Relaxed point defects in KSmP2S6 (P21)

Each is one defect in a periodic cell, named by the atoms that it adds and removes. Nearby atoms may have rearranged, and its site needn't be the most stable one. Unless it was free, the lattice is the bulk crystal's, which may come from another functional.

One Sm vacancy (K6P12S36Sm5, charge -3), loosely relaxed in r2SCAN:
59
Lattice="6.5476 7.4413 -0.0121 6.07 0 10.0192 7.0251 -7.4413 -10.0434" pbc="T T T"
Sm 11.695 -2.048 -9.966
S 7.583 -5.319 -7.512
S 12.976 -1.573 -7.333
P 11.553 -0.16 -7.098
S 11.307 0.513 -5.251
K 5.61 -3.709 -5.187
K 8.116 0.062 -5.176
K 11.972 -3.611 -4.915
K 14.614 -0.026 -4.91
S 8.885 -2.987 -4.822
P 8.632 -3.771 -2.992
P 8.67 3.673 -2.966
S 13.828 2.235 -2.894
S 7.391 2.143 -2.736
S 6.05 -1.44 -2.593
S 12.698 -1.454 -2.485
S 10.337 -4.178 -1.969
P 7.736 -2.146 -1.754
S 10.314 3.207 -1.843
P 14.398 -2.125 -1.681
S 2.672 -0.718 -1.668
S 9.244 -0.726 -1.71
P 7.76 5.287 -1.736
S 15.859 -0.765 -1.631
S 12.272 -6.769 -0.12
S 5.755 0.711 -0.142
S 11.671 0.84 -0.143
Sm 8.66 1.591 -0.076
Sm 11.136 -2.11 -0.015
Sm 4.758 -2.048 -0.021
Sm 1.847 1.663 0.003
S 13.973 -3.025 0.121
S 7.39 -2.944 0.06
S 7.423 4.397 0.064
P 11.883 -5.89 1.706
S 10.483 -4.468 1.667
S 2.882 -0.583 1.696
P 5.391 1.566 1.675
P 11.694 1.649 1.728
S 3.915 2.986 1.656
S 10.256 3.127 1.733
S 9.245 -0.705 1.832
S 16.005 -0.761 1.894
S 7.089 2.201 2.494
S 13.382 2.227 2.532
S 12.315 -1.433 2.592
S 5.78 -1.584 2.721
P 4.478 -0.072 2.879
P 10.875 -0.062 2.903
S 4.157 0.613 4.7
S 10.602 0.487 4.786
K 7.504 -0.017 5.019
K 11.595 3.606 4.99
S 15.006 4.313 5.209
S 8.475 4.251 5.298
P 8.169 3.629 7.147
S 6.83 2.144 7.34
S 12.115 5.907 7.47
S 9.797 3.08 8.286

One Sm vacancy (K6P12S36Sm5, charge -2, atomic moments summing to 0.7 μB), loosely relaxed in r2SCAN:
59
Lattice="6.5476 7.4413 -0.0121 6.07 0 10.0192 7.0251 -7.4413 -10.0434" pbc="T T T"
Sm 11.688 -2.046 -9.974
S 7.56 -5.301 -7.498
S 12.981 -1.558 -7.353
P 11.552 -0.157 -7.1
K 5.5 -3.707 -5.189
K 8.112 0.097 -5.184
S 11.322 0.504 -5.242
K 12.088 -3.682 -5.065
K 14.648 -0.083 -4.96
S 8.899 -3.048 -4.83
P 8.648 -3.719 -2.973
P 8.655 3.675 -2.965
S 13.935 2.203 -2.848
S 7.383 2.143 -2.722
S 6.065 -1.447 -2.615
S 12.637 -1.533 -2.481
S 10.379 -4.145 -2.008
S 10.313 3.214 -1.851
P 14.369 -2.157 -1.674
P 7.734 -2.11 -1.733
S 2.673 -0.718 -1.665
S 9.258 -0.727 -1.702
P 7.754 5.291 -1.729
S 15.799 -0.764 -1.637
S 12.266 -6.767 -0.118
S 5.752 0.71 -0.145
S 11.691 0.843 -0.143
Sm 8.654 1.612 -0.071
Sm 4.729 -2.046 -0.012
Sm 1.854 1.653 0.008
S 7.395 -2.957 0.052
S 13.968 -3.037 0.139
Sm 11.172 -2.057 0.067
S 7.419 4.401 0.072
S 10.456 -4.469 1.617
P 11.874 -5.882 1.699
S 2.873 -0.579 1.708
P 5.393 1.564 1.672
P 11.705 1.665 1.727
S 3.914 2.985 1.654
S 10.259 3.134 1.73
S 9.255 -0.683 1.844
S 15.995 -0.763 1.912
S 7.09 2.201 2.489
S 13.395 2.244 2.521
S 12.32 -1.428 2.624
S 5.784 -1.58 2.703
P 4.481 -0.072 2.878
P 10.884 -0.039 2.918
S 4.17 0.604 4.705
S 10.614 0.512 4.797
K 7.511 -0.018 5.02
K 11.588 3.633 4.985
S 14.972 4.312 5.206
S 8.458 4.231 5.306
P 8.157 3.609 7.155
S 6.816 2.128 7.357
S 12.107 5.913 7.483
S 9.788 3.077 8.292

One P vacancy (K6P11S36Sm6, charge +1), relaxed in r2SCAN:
59
Lattice="6.5476 7.4413 -0.0121 6.07 0 10.0192 7.0251 -7.4413 -10.0434" pbc="T T T"
S 7.53 -5.221 -7.525
S 12.824 -1.556 -7.411
P 11.482 -0.088 -7.158
S 11.172 0.494 -5.301
K 5.373 -3.775 -5.096
K 12.152 -3.746 -5.122
K 14.6 -0.071 -5.066
K 8.002 0.154 -5.091
S 8.739 -3.727 -2.977
P 8.621 3.665 -2.957
S 13.932 2.256 -2.807
S 7.288 2.186 -2.701
S 6.126 -1.53 -2.628
S 12.601 -1.498 -2.56
P 14.319 -2.138 -1.756
S 10.264 3.155 -1.823
S 10.27 -4.299 -1.739
P 7.793 -2.083 -1.72
S 2.707 -0.703 -1.711
S 9.287 -0.716 -1.745
S 15.78 -0.7 -1.724
P 7.768 5.328 -1.747
S 12.194 -6.671 -0.154
S 5.681 0.723 -0.181
S 12.235 0.753 -0.192
Sm 1.881 1.668 -0.066
Sm 8.422 1.702 -0.075
Sm 4.65 -2.052 -0.011
Sm 17.773 -2.051 -0.042
Sm 11.27 -2.026 0.018
Sm 14.995 1.624 -0.033
S 7.455 -2.99 0.052
S 13.993 -2.978 0.083
S 7.444 4.48 0.087
P 5.339 1.576 1.648
P 11.883 1.609 1.64
S 3.87 3.003 1.608
S 10.407 3.023 1.603
P 11.878 -5.846 1.693
S 10.407 -4.423 1.654
S 2.837 -0.577 1.701
S 9.405 -0.562 1.689
S 15.93 -0.594 1.703
S 13.594 2.266 2.438
S 7.046 2.221 2.46
S 5.79 -1.551 2.632
S 12.354 -1.531 2.662
P 4.455 -0.069 2.861
P 11.012 -0.046 2.863
S 4.154 0.578 4.698
S 10.706 0.602 4.693
K 7.558 0.003 4.99
K 11.573 3.759 4.974
S 8.444 4.273 5.238
S 14.938 4.293 5.214
P 8.165 3.643 7.081
S 6.818 2.173 7.317
S 12.123 5.974 7.477
S 9.786 3.137 8.235

One P vacancy (K6P11S36Sm6, charge +3), loosely relaxed in r2SCAN:
59
Lattice="6.5476 7.4413 -0.0121 6.07 0 10.0192 7.0251 -7.4413 -10.0434" pbc="T T T"
S 7.471 -5.174 -7.568
S 12.865 -1.552 -7.469
P 11.52 -0.097 -7.157
S 11.282 0.482 -5.294
K 5.439 -3.739 -5.166
K 8.142 0.327 -5.19
K 12.149 -3.695 -5.144
K 14.645 -0.065 -5.113
S 8.887 -3.147 -4.655
P 8.749 -4.211 -3.066
P 8.631 3.643 -2.97
S 13.738 2.139 -2.662
S 7.269 2.196 -2.64
S 12.543 -1.508 -2.501
P 14.29 -2.144 -1.752
S 2.735 -0.673 -1.779
S 10.285 3.17 -1.821
P 7.801 5.351 -1.806
S 10.172 -4.4 -1.709
S 15.768 -0.712 -1.735
S 9.225 -0.767 -1.585
S 7.345 -1.435 -1.438
S 12.145 -6.677 -0.183
S 5.565 0.734 -0.198
S 12.13 0.768 -0.158
Sm 1.811 1.701 -0.098
Sm 8.391 1.687 -0.053
S 7.053 -2.717 0.018
Sm 17.771 -2.051 -0.041
Sm 14.982 1.467 0.025
S 14.02 -2.969 0.103
Sm 11.333 -2.039 0.122
S 7.601 4.545 0.081
Sm 4.076 -2.165 0.212
S 10.333 -4.437 1.629
P 5.299 1.622 1.626
S 3.828 3.019 1.614
P 11.84 -5.846 1.66
P 11.82 1.602 1.685
S 9.411 -0.613 1.796
S 15.93 -0.64 1.755
S 10.246 2.922 1.757
S 2.7 -0.469 1.895
S 13.535 2.391 2.347
S 5.804 -1.555 2.434
S 7.018 2.224 2.424
S 12.443 -1.518 2.665
P 4.468 -0.033 2.829
P 11.056 -0.088 2.933
S 4.365 0.39 4.741
S 10.818 0.516 4.786
K 7.676 0.013 4.961
K 11.542 3.755 5.019
S 14.939 4.188 5.178
S 8.413 4.271 5.226
P 8.123 3.641 7.063
S 6.768 2.179 7.307
S 12.122 5.947 7.48
S 9.742 3.141 8.233

One P vacancy (K6P11S36Sm6, charge -1), loosely relaxed in r2SCAN:
59
Lattice="6.5476 7.4413 -0.0121 6.07 0 10.0192 7.0251 -7.4413 -10.0434" pbc="T T T"
Sm 11.702 -2.068 -9.972
S 7.593 -5.248 -7.425
S 12.77 -1.684 -7.258
P 11.489 -0.152 -7.078
K 7.957 0.094 -5.15
S 11.133 0.433 -5.226
K 5.383 -3.777 -4.988
K 14.594 -0.109 -5.012
K 11.571 -3.768 -4.514
S 8.249 -3.423 -3.541
P 8.612 3.696 -2.977
S 7.416 -5.166 -2.901
S 7.29 2.201 -2.763
S 12.718 -1.467 -2.568
S 5.924 -1.264 -2.577
P 7.667 -2.074 -1.99
S 9.216 -0.744 -1.868
S 10.261 3.173 -1.872
P 14.404 -2.124 -1.729
S 2.659 -0.686 -1.682
S 15.879 -0.707 -1.718
P 7.745 5.322 -1.727
S 10.53 -4.288 -1.43
S 12.297 0.729 -0.276
S 7.354 -3.026 -0.206
S 5.669 0.764 -0.151
Sm 15.184 1.811 -0.227
Sm 11.234 -2.192 -0.083
Sm 4.669 -2.025 -0.06
Sm 8.456 1.636 -0.138
S 12.319 -6.792 0.006
Sm 1.894 1.69 0.009
S 14.079 -2.95 0.115
S 7.449 4.439 0.094
P 11.935 1.584 1.525
S 10.432 2.995 1.501
S 9.406 -0.594 1.599
S 2.863 -0.585 1.724
S 15.963 -0.557 1.719
P 5.368 1.599 1.691
S 3.877 3.002 1.699
P 11.929 -5.899 1.814
S 10.469 -4.486 1.848
S 13.609 2.279 2.364
S 7.1 2.216 2.457
S 5.841 -1.553 2.598
S 12.329 -1.562 2.656
P 11.02 -0.05 2.76
P 4.495 -0.086 2.863
S 10.68 0.661 4.57
S 4.188 0.504 4.719
K 11.612 3.762 4.886
K 7.569 0.083 4.996
S 14.928 4.374 5.209
S 8.499 4.233 5.273
P 8.218 3.634 7.122
S 6.855 2.181 7.375
S 12.095 5.958 7.514
S 9.831 3.113 8.287

One P vacancy (K6P11S36Sm6, charge -3), relaxed in r2SCAN:
59
Lattice="6.5476 7.4413 -0.0121 6.07 0 10.0192 7.0251 -7.4413 -10.0434" pbc="T T T"
S 7.614 -5.468 -7.574
S 12.798 -1.719 -7.402
P 11.493 -0.216 -7.194
S 11.194 0.389 -5.335
K 5.345 -3.882 -5.026
K 11.768 -3.614 -4.894
S 8.568 -3.485 -4.871
K 8.065 -0.233 -4.761
K 14.512 0.074 -4.841
P 8.665 3.824 -3.014
P 8.056 -3.666 -2.943
S 7.353 2.331 -2.809
S 6.74 -2.114 -2.574
S 13.588 2.072 -2.51
S 12.545 -1.518 -2.403
S 9.859 -3.986 -1.885
S 10.323 3.364 -1.901
S 2.687 -0.59 -1.817
P 7.771 5.448 -1.81
P 14.271 -2.158 -1.66
S 15.755 -0.736 -1.696
S 9.442 -0.249 -1.632
S 12.199 -6.794 -0.205
S 5.91 0.714 -0.211
Sm 8.651 1.762 -0.176
Sm 17.726 -2.117 -0.102
Sm 1.858 1.615 -0.131
Sm 5.391 -2.198 -0.025
Sm 10.513 -1.928 0.038
Sm 14.944 1.808 0.034
S 7.411 4.576 -0.004
S 14.053 -3.068 0.138
S 12.412 0.563 0.112
S 7.814 -3.048 0.582
S 3.056 -0.689 1.478
S 3.868 2.927 1.457
P 5.425 1.592 1.585
S 10.69 3.049 1.584
P 11.927 -6.001 1.661
S 10.499 -4.571 1.683
S 15.943 -0.659 1.671
P 12.037 1.5 1.86
S 9.218 -0.256 1.965
S 7.002 2.395 2.471
S 5.94 -1.461 2.72
S 12.051 -1.664 2.755
P 4.505 -0.064 2.764
S 13.687 2.001 2.836
P 10.942 -0.031 3.039
S 4.047 0.639 4.553
S 10.758 0.612 4.905
K 11.592 3.769 4.902
K 7.577 0.182 4.988
S 8.438 -2.943 5.179
S 8.367 4.363 5.242
P 8.091 3.689 7.075
S 6.718 2.231 7.283
S 12.086 6.005 7.39
S 9.757 3.086 8.12

One P vacancy (K6P11S36Sm6, charge -5), loosely relaxed in r2SCAN:
59
Lattice="6.5476 7.4413 -0.0121 6.07 0 10.0192 7.0251 -7.4413 -10.0434" pbc="T T T"
P 5.97 -5.961 -8.249
S 7.75 -5.433 -7.496
S 12.746 -1.772 -7.306
P 11.583 -0.159 -7.076
S 11.322 0.455 -5.212
K 5.249 -3.715 -4.848
K 8.093 -0.067 -4.849
K 11.59 -3.657 -4.659
S 8.422 -3.263 -4.602
K 14.62 0.903 -4.314
P 8.469 3.818 -3.046
S 7.18 2.31 -2.86
S 6.274 -1.551 -2.661
P 7.916 -2.955 -2.604
S 12.638 -1.58 -2.376
S 13.33 2.764 -2.055
S 9.582 -0.098 -1.968
S 10.153 3.36 -2.002
S 2.552 -0.648 -1.81
P 7.614 5.412 -1.781
S 10.309 -4.736 -1.716
P 14.4 -2.146 -1.653
S 15.765 -0.623 -1.709
Sm 10.147 -2.278 -0.621
Sm 8.617 1.628 -0.278
Sm 5.33 -2.331 -0.199
S 5.869 0.632 -0.233
Sm 1.917 1.595 -0.097
S 12.359 -6.89 -0.025
Sm 17.575 -2.108 0.014
S 7.289 4.475 -0.003
S 12.588 0.412 0.132
Sm 15.027 1.88 0.068
S 14.445 -2.99 0.194
S 7.796 -2.973 0.583
S 3.015 -0.72 1.435
S 10.657 2.921 1.372
S 3.933 2.869 1.499
P 5.462 1.496 1.576
S 9.387 -0.49 1.704
S 10.649 -4.505 1.804
S 15.978 -0.508 1.819
P 12.065 1.436 1.772
S 7.082 2.218 2.455
S 5.878 -1.566 2.677
P 4.48 -0.145 2.722
S 13.6 2.129 2.831
P 10.943 -0.051 2.958
S 12.218 -1.546 3.111
S 4.033 0.572 4.521
S 10.417 0.811 4.677
K 11.491 3.775 4.864
K 7.386 0.13 5.017
S 14.797 4.516 5.142
S 8.368 4.423 5.264
P 8.171 3.688 7.078
S 6.76 2.273 7.335
S 11.932 6.019 7.466
S 9.836 3.049 8.09

One P vacancy (K6P11S36Sm6, charge -2, atomic moments summing to 0.6 μB), loosely relaxed in r2SCAN:
59
Lattice="6.5476 7.4413 -0.0121 6.07 0 10.0192 7.0251 -7.4413 -10.0434" pbc="T T T"
S 7.595 -5.426 -7.562
S 12.808 -1.696 -7.411
P 11.492 -0.204 -7.191
S 11.199 0.421 -5.339
K 5.403 -3.828 -5.046
K 11.856 -3.645 -4.96
K 8.071 -0.196 -4.936
S 8.661 -3.419 -4.843
K 14.518 0.119 -4.806
P 8.677 3.777 -3.015
P 8.226 -3.615 -2.909
S 7.375 2.273 -2.798
S 13.554 2.265 -2.495
S 7.089 -1.902 -2.41
S 12.477 -1.505 -2.422
S 9.953 -4.101 -1.855
S 10.351 3.325 -1.906
S 2.708 -0.631 -1.786
P 7.794 5.409 -1.798
P 14.195 -2.148 -1.651
S 15.674 -0.716 -1.657
S 9.306 -0.431 -1.686
S 12.205 -6.778 -0.206
S 5.906 0.697 -0.229
Sm 8.626 1.756 -0.159
Sm 17.745 -2.087 -0.096
Sm 1.855 1.621 -0.124
Sm 5.423 -2.182 0.025
S 12.195 0.645 0.008
Sm 14.885 1.786 0.041
S 7.419 4.517 0.002
S 13.895 -3.07 0.133
Sm 10.623 -2.057 0.099
S 7.861 -3.066 0.609
S 3.072 -0.696 1.48
S 3.895 2.928 1.464
P 5.436 1.575 1.574
S 10.596 3.102 1.624
P 11.924 -5.995 1.662
S 10.458 -4.584 1.685
S 15.934 -0.659 1.679
P 11.917 1.534 1.816
S 9.214 -0.331 1.91
S 7.048 2.358 2.429
S 12.084 -1.621 2.723
S 5.959 -1.483 2.727
S 13.616 1.991 2.728
P 4.521 -0.079 2.766
P 10.905 -0.028 3.009
S 4.073 0.614 4.559
S 10.731 0.604 4.875
K 11.557 3.771 4.948
K 7.574 0.127 5.006
S 8.446 -3.009 5.173
S 8.324 4.389 5.264
P 8.05 3.704 7.091
S 6.723 2.205 7.285
S 12.113 5.982 7.406
S 9.72 3.145 8.16

One P vacancy (K6P11S36Sm6, charge -4, atomic moments summing to 0.6 μB), relaxed in r2SCAN:
59
Lattice="6.5476 7.4413 -0.0121 6.07 0 10.0192 7.0251 -7.4413 -10.0434" pbc="T T T"
S 7.638 -5.392 -7.529
S 12.829 -1.711 -7.364
P 11.533 -0.206 -7.13
S 11.237 0.366 -5.258
K 5.335 -3.872 -4.968
K 11.698 -3.578 -4.785
S 8.534 -3.362 -4.777
K 8.036 -0.211 -4.796
K 14.523 0.256 -4.683
P 8.603 3.803 -2.999
P 7.976 -3.362 -2.815
S 7.284 2.315 -2.816
S 6.379 -1.904 -2.674
S 12.586 -1.457 -2.422
S 13.558 2.29 -2.419
S 10.248 3.32 -1.886
S 2.655 -0.619 -1.765
P 7.725 5.429 -1.776
S 10.219 -4.226 -1.69
P 14.298 -2.104 -1.657
S 15.775 -0.679 -1.676
S 9.438 -0.295 -1.688
S 5.841 0.752 -0.194
Sm 8.62 1.667 -0.204
S 12.229 -6.766 -0.113
Sm 5.303 -2.172 -0.108
Sm 10.552 -2.032 -0.063
Sm 1.852 1.659 -0.104
Sm 17.701 -2.074 -0.045
Sm 14.99 1.938 -0.003
S 7.36 4.531 0.015
S 12.475 0.51 0.12
S 14.08 -3.01 0.151
S 7.779 -2.942 0.441
S 2.99 -0.645 1.501
S 3.851 2.966 1.506
S 10.653 3.011 1.489
P 5.392 1.606 1.619
P 11.938 -5.956 1.748
S 15.964 -0.621 1.75
P 12.031 1.492 1.819
S 10.497 -4.553 1.856
S 9.221 -0.345 1.909
S 6.988 2.357 2.514
S 5.868 -1.466 2.712
S 12.07 -1.627 2.838
P 4.454 -0.05 2.779
S 13.635 2.077 2.829
P 10.912 -0.02 3.009
S 4.031 0.662 4.58
S 10.642 0.702 4.838
K 11.538 3.779 4.897
K 7.507 0.148 4.981
S 8.396 -2.944 5.204
S 8.37 4.454 5.266
P 8.114 3.74 7.089
S 6.76 2.266 7.281
S 12.057 6.034 7.433
S 9.778 3.133 8.139

One S vacancy (K6P12S35Sm6, charge +2), loosely relaxed in r2SCAN:
59
Lattice="6.5476 7.4413 -0.0121 6.07 0 10.0192 7.0251 -7.4413 -10.0434" pbc="T T T"
Sm 11.702 -2.094 -10.027
S 7.516 -5.203 -7.501
S 12.825 -1.566 -7.388
P 11.501 -0.089 -7.115
S 11.219 0.52 -5.264
K 12.185 -3.786 -5.162
K 5.324 -3.698 -5.162
K 14.685 -0.156 -5.165
K 8.036 0.243 -5.069
S 13.821 2.107 -2.863
P 8.599 3.661 -2.927
S 6.077 -1.5 -2.603
S 7.26 2.191 -2.644
S 12.588 -1.525 -2.525
P 8.545 -3.941 -2.432
S 10.34 -4.408 -1.776
S 10.252 3.154 -1.802
P 14.314 -2.163 -1.729
P 7.73 -1.993 -1.67
S 2.693 -0.695 -1.699
S 9.284 -0.728 -1.749
S 15.779 -0.724 -1.695
P 7.758 5.331 -1.721
S 5.674 0.698 -0.15
S 12.252 0.798 -0.182
S 12.2 -6.72 -0.116
Sm 4.561 -2.058 0.035
Sm 1.882 1.651 -0.033
Sm 8.399 1.719 -0.04
S 7.433 -2.95 0.108
S 14.006 -2.985 0.121
Sm 11.325 -1.996 0.066
Sm 15.021 1.483 0.089
S 7.466 4.495 0.126
S 10.398 -4.431 1.62
S 3.869 2.982 1.643
S 10.393 3.027 1.645
P 11.886 -5.86 1.708
S 9.433 -0.557 1.692
P 5.343 1.559 1.676
P 11.884 1.638 1.663
S 2.822 -0.573 1.765
S 15.927 -0.629 1.776
S 13.606 2.303 2.441
S 7.051 2.207 2.483
S 5.8 -1.581 2.636
S 12.397 -1.497 2.665
P 4.476 -0.089 2.891
P 11.03 -0.034 2.879
S 4.209 0.532 4.742
S 10.724 0.595 4.71
K 7.572 -0.003 5.02
K 11.551 3.776 5.03
S 14.897 4.269 5.235
S 8.419 4.214 5.258
P 8.14 3.61 7.107
S 6.773 2.16 7.366
S 12.103 5.962 7.519
S 9.765 3.105 8.253

One S vacancy (K6P12S35Sm6, charge -2), loosely relaxed in r2SCAN:
59
Lattice="6.5476 7.4413 -0.0121 6.07 0 10.0192 7.0251 -7.4413 -10.0434" pbc="T T T"
Sm 11.636 -2.054 -9.76
S 10.477 -3.772 -8.09
S 7.492 -5.057 -7.314
S 12.829 -1.396 -7.2
P 11.455 0.057 -7.02
K 12.051 -3.817 -5.252
S 11.084 0.611 -5.162
K 5.383 -3.79 -5.022
K 14.71 -0.081 -5.001
K 7.961 0.05 -5.036
P 8.887 -3.82 -3.086
P 8.573 3.655 -2.951
S 14.041 2.137 -2.831
S 6.149 -1.717 -2.745
S 7.211 2.193 -2.713
S 12.645 -1.482 -2.613
P 7.868 -2.259 -1.876
S 10.225 3.046 -1.879
S 9.242 -0.726 -1.773
S 10.379 -4.318 -1.679
P 14.295 -2.135 -1.693
S 2.79 -0.773 -1.697
P 7.791 5.351 -1.723
S 15.802 -0.739 -1.593
S 5.985 0.198 -0.229
S 12.232 0.735 -0.18
Sm 4.659 -2.215 -0.07
Sm 8.333 1.639 -0.086
Sm 15.036 1.699 -0.085
S 7.477 -3.061 -0.018
Sm 11.17 -2.047 -0.041
S 12.361 -6.65 0.063
S 13.83 -2.916 0.115
S 7.42 4.447 0.079
Sm 2.213 1.908 0.381
P 5.129 1.368 1.298
P 11.845 1.574 1.643
S 10.334 2.949 1.601
S 10.4 -4.36 1.694
S 2.8 -0.731 1.723
S 9.346 -0.581 1.717
P 11.907 -5.755 1.819
S 15.908 -0.375 1.819
S 6.772 2.233 2.207
S 13.531 2.254 2.464
S 5.787 -1.739 2.631
S 12.304 -1.547 2.689
P 4.504 -0.193 2.755
P 10.966 -0.069 2.865
S 4.242 0.49 4.607
S 10.663 0.602 4.694
K 7.505 0.041 4.975
K 11.553 3.78 5.044
S 14.901 4.29 5.215
S 8.439 4.186 5.354
P 8.205 3.611 7.237
S 6.965 2.092 7.535
S 12.168 6.05 7.523
S 9.882 3.244 8.386

One S vacancy (K6P12S35Sm6, charge -4), relaxed in r2SCAN:
59
Lattice="6.5476 7.4413 -0.0121 6.07 0 10.0192 7.0251 -7.4413 -10.0434" pbc="T T T"
Sm 11.533 -2.042 -9.86
S 10.244 -3.615 -8.23
S 7.501 -4.943 -7.633
S 12.896 -1.382 -7.241
P 11.57 0.103 -6.989
K 12.187 -3.809 -5.197
K 5.684 -3.697 -5.169
K 8.198 -0.042 -5.068
S 11.366 0.708 -5.114
S 9.079 -3.2 -4.735
K 14.74 -0.627 -4.564
P 8.664 3.665 -3.008
P 8.721 -3.877 -2.917
S 13.931 2.08 -2.782
S 7.322 2.174 -2.814
S 6.087 -1.697 -2.699
S 12.557 -1.777 -2.422
P 7.772 -2.228 -1.775
S 2.818 -0.761 -1.765
S 10.254 3.06 -1.842
P 7.813 5.372 -1.842
S 10.278 -4.404 -1.708
S 9.192 -0.758 -1.719
S 15.496 -0.78 -1.227
P 13.95 -2.241 -0.922
S 5.932 0.242 -0.243
S 12.16 0.86 -0.176
S 12.197 -6.687 -0.065
Sm 11.281 -2.016 -0.052
Sm 8.315 1.674 -0.097
Sm 4.603 -2.193 -0.046
Sm 14.978 1.642 0.026
S 7.401 4.477 -0.042
S 7.378 -3.056 0.05
Sm 2.206 2.047 0.086
P 5.066 1.43 1.254
S 2.784 -0.661 1.619
P 11.889 -5.752 1.695
S 10.372 -4.353 1.656
S 9.379 -0.579 1.749
P 11.802 1.63 1.664
S 10.271 2.985 1.659
S 15.925 -0.322 2.023
S 6.708 2.3 2.161
S 13.478 2.304 2.521
S 5.729 -1.679 2.649
S 12.445 -1.49 2.555
P 4.438 -0.135 2.719
P 11.035 -0.088 2.849
S 4.112 0.577 4.546
S 10.817 0.473 4.723
K 7.582 0.311 4.975
S 8.524 3.601 5.005
K 11.576 3.74 5.054
S 15.092 4.303 5.18
P 8.21 3.792 7.065
S 12.244 6.081 7.321
S 6.997 2.171 7.545
S 9.996 3.272 8.268

One S vacancy (K6P12S35Sm6, charge +1, atomic moments summing to 0.6 μB), relaxed in r2SCAN:
59
Lattice="6.5476 7.4413 -0.0121 6.07 0 10.0192 7.0251 -7.4413 -10.0434" pbc="T T T"
S 7.523 -5.214 -7.494
S 12.795 -1.57 -7.379
P 11.47 -0.085 -7.136
S 11.168 0.508 -5.282
K 12.147 -3.755 -5.101
K 5.359 -3.748 -5.061
K 14.606 -0.117 -5.085
K 8.008 0.158 -5.04
P 8.606 3.656 -2.922
P 8.703 -3.841 -2.805
S 13.882 2.152 -2.819
S 7.272 2.18 -2.66
S 6.087 -1.528 -2.574
S 12.598 -1.518 -2.531
S 10.251 3.146 -1.792
S 10.338 -4.342 -1.706
P 14.318 -2.152 -1.729
P 7.774 -2.109 -1.704
S 2.696 -0.713 -1.677
S 9.264 -0.723 -1.699
S 15.782 -0.718 -1.702
P 7.758 5.317 -1.709
S 12.229 0.761 -0.17
S 12.231 -6.718 -0.111
S 5.67 0.714 -0.143
Sm 4.641 -2.059 0.025
Sm 17.763 -2.068 -0.009
Sm 11.275 -2.027 0.043
Sm 14.988 1.629 -0.03
Sm 1.886 1.657 -0.029
Sm 8.414 1.684 -0.043
S 7.428 -2.983 0.107
S 13.998 -2.986 0.113
S 7.439 4.469 0.125
S 10.409 -4.432 1.641
S 3.865 2.994 1.648
S 10.403 3.014 1.637
P 11.887 -5.859 1.711
S 2.828 -0.583 1.745
S 9.409 -0.571 1.721
S 15.921 -0.579 1.713
P 5.335 1.567 1.686
P 11.884 1.606 1.67
S 7.044 2.21 2.495
S 13.601 2.26 2.456
S 5.787 -1.561 2.67
S 12.365 -1.534 2.687
P 4.453 -0.078 2.899
P 11.018 -0.054 2.89
S 4.156 0.566 4.738
S 10.719 0.591 4.721
K 7.567 -0.001 5.021
K 11.563 3.754 5.012
S 14.919 4.283 5.247
S 8.432 4.24 5.261
P 8.156 3.625 7.109
S 6.808 2.158 7.355
S 12.114 5.961 7.512
S 9.782 3.121 8.259

One S vacancy (K6P12S35Sm6, charge -3, atomic moments summing to 0.5 μB), loosely relaxed in r2SCAN:
59
Lattice="6.5476 7.4413 -0.0121 6.07 0 10.0192 7.0251 -7.4413 -10.0434" pbc="T T T"
Sm 11.554 -1.994 -9.822
S 10.261 -3.641 -8.255
S 7.49 -5.016 -7.601
S 12.834 -1.343 -7.246
P 11.489 0.138 -7.039
K 12.064 -3.776 -5.295
K 5.594 -3.625 -5.181
S 11.231 0.783 -5.19
K 8.117 -0.013 -5.082
K 14.673 -0.14 -4.896
S 8.988 -3.163 -4.815
P 8.709 -3.83 -2.98
P 8.607 3.636 -2.948
S 13.919 2.132 -2.791
S 6.063 -1.68 -2.66
S 12.615 -1.613 -2.706
S 7.254 2.157 -2.749
S 10.342 -4.342 -1.856
P 7.783 -2.21 -1.788
S 10.224 3.027 -1.826
S 2.784 -0.802 -1.662
S 9.211 -0.739 -1.739
P 7.78 5.318 -1.73
S 15.67 -0.737 -1.478
P 14.079 -2.147 -1.355
Sm 11.4 -2.003 -0.214
S 5.915 0.228 -0.198
S 12.301 0.824 -0.214
S 12.143 -6.701 -0.078
Sm 8.334 1.622 -0.07
Sm 15.082 1.68 -0.077
S 7.423 -3.063 0.034
Sm 4.648 -2.249 -0.021
S 7.379 4.422 0.067
Sm 2.298 1.846 0.325
P 5.143 1.332 1.397
S 10.402 -4.284 1.563
S 9.454 -0.647 1.624
P 11.881 1.594 1.617
S 10.311 2.925 1.627
P 11.854 -5.734 1.666
S 2.829 -0.76 1.755
S 15.875 -0.316 1.92
S 6.79 2.204 2.276
S 12.499 -1.539 2.479
S 13.528 2.305 2.481
S 5.799 -1.795 2.694
P 4.527 -0.247 2.818
P 11.082 -0.138 2.751
S 10.789 0.42 4.627
S 4.245 0.477 4.648
K 7.563 0.134 5.124
K 11.467 3.706 5.098
S 14.991 4.3 5.241
S 8.342 4.106 5.422
P 8.117 3.716 7.384
S 12.196 6.026 7.45
S 6.935 2.128 7.746
S 9.901 3.283 8.382
